Relaxed surfaces of RuOsTe4 (P2/m)

Miller indices refer to the conventional cell with roughly a = 5.3 Å, b = 4.0 Å, c = 6.4 Å, beta = 90.0°. A slab's termination, or an adsorbate's site, needn't be the most stable one. Unless it was free, the lattice is the bulk crystal's, which may come from another functional.

A (110) slab (5 Os, 5 Ru and 20 Te atoms), relaxed in r2SCAN+rVV10:
30
Lattice="6.4181 0 0 0.0032 6.6683 0 0 0 28.7002" pbc="T T F"
Te 5.543 1.974 7.277
Te 4.09 5.302 7.279
Os 3.277 0.96 8.09
Ru 6.355 4.293 8.09
Te 0.866 0.057 8.569
Te 2.346 3.388 8.588
Te 4.079 0.972 10.462
Te 5.549 4.305 10.454
Ru 6.409 0 11.138
Os 3.219 3.335 11.142
Te 0.859 2.412 11.839
Te 2.347 5.745 11.845
Te 5.564 0.051 13.639
Te 4.064 3.386 13.641
Ru 6.418 2.451 14.35
Os 3.211 5.785 14.35
Te 2.354 1.515 15.06
Te 0.854 4.851 15.061
Te 5.559 2.489 16.861
Te 4.074 5.824 16.855
Os 3.2 1.566 17.559
Ru 0.009 4.901 17.563
Te 0.87 0.596 18.247
Te 2.339 3.93 18.238
Te 4.072 1.513 20.112
Te 5.552 4.845 20.131
Ru 0.063 0.608 20.611
Os 3.141 3.941 20.611
Te 0.876 2.927 21.423
Te 2.331 6.267 21.421

A (101) slab (4 Os, 4 Ru and 16 Te atoms), relaxed in r2SCAN+rVV10:
24
Lattice="4.0424 0 0 0 8.3282 0 0 0 30.0511" pbc="T T F"
Te 0 8.299 7.3
Te 2.021 3.344 8.292
Os 2.021 0.762 8.842
Ru 0 4.901 9.005
Te 2.021 6.509 9.504
Te 0 1.042 10.555
Te 0 3.861 11.302
Te 2.021 6.723 12.387
Ru 0 -0.001 12.976
Os 2.021 4.162 12.986
Te 2.021 1.602 13.573
Te 0 4.445 14.676
Te 0 7.263 15.375
Te 2.021 1.777 16.478
Ru 0 3.38 17.075
Os 2.021 7.546 17.065
Te 2.021 4.985 17.664
Te 0 7.847 18.749
Te 0 2.338 19.496
Te 2.021 5.198 20.547
Ru 0 6.807 21.047
Os 2.021 2.617 21.209
Te 2.021 0.036 21.759
Te 0 3.408 22.751

A (001) slab (2 Os, 2 Ru and 8 Te atoms), relaxed in r2SCAN+rVV10 with the first 6 atoms held:
12
Lattice="4.0424 0 0 0 5.3033 0 0 0 25.7559" pbc="T T F"
Te 0 1.17 10.418
Os 2.021 2.65 11.273
Te 0 4.129 12.128
Te 2.021 1.478 13.628
Ru 0 5.299 14.482
Te 2.021 3.818 15.335
Te 2.021 1.471 7.18
Ru 0 0.068 8.174
Te 2.021 3.837 8.894
Te 0 1.179 16.871
Os 2.021 2.719 17.578
Te 0 4.071 18.629

A (10-1) slab (4 Os, 4 Ru and 16 Te atoms), relaxed in r2SCAN+rVV10 with the first 10 atoms held:
24
Lattice="4.0424 0 0 0 8.3233 0 0 0 29.6881" pbc="T T F"
Os 2.021 0.785 11.896
Ru 0 4.947 11.896
Te 0 7.507 12.492
Te 2.021 4.661 13.582
Te 2.021 1.855 14.299
Te 0 7.333 15.389
Ru 0 1.57 15.985
Os 2.021 5.732 15.985
Te 0 4.13 16.582
Te 2.021 1.285 17.671
Te 0 5.808 7.174
Os 2.021 4.221 7.928
Ru 0 8.3 7.97
Te 0 2.565 8.298
Te 2.021 8.08 9.469
Te 2.021 5.231 10.211
Te 0 2.388 11.268
Te 2.021 6.804 18.394
Te 0 3.97 19.472
Ru 0 6.532 20.044
Os 2.021 2.355 20.108
Te 0 0.741 20.657
Te 2.021 6.218 21.843
Te 2.021 3.489 22.457
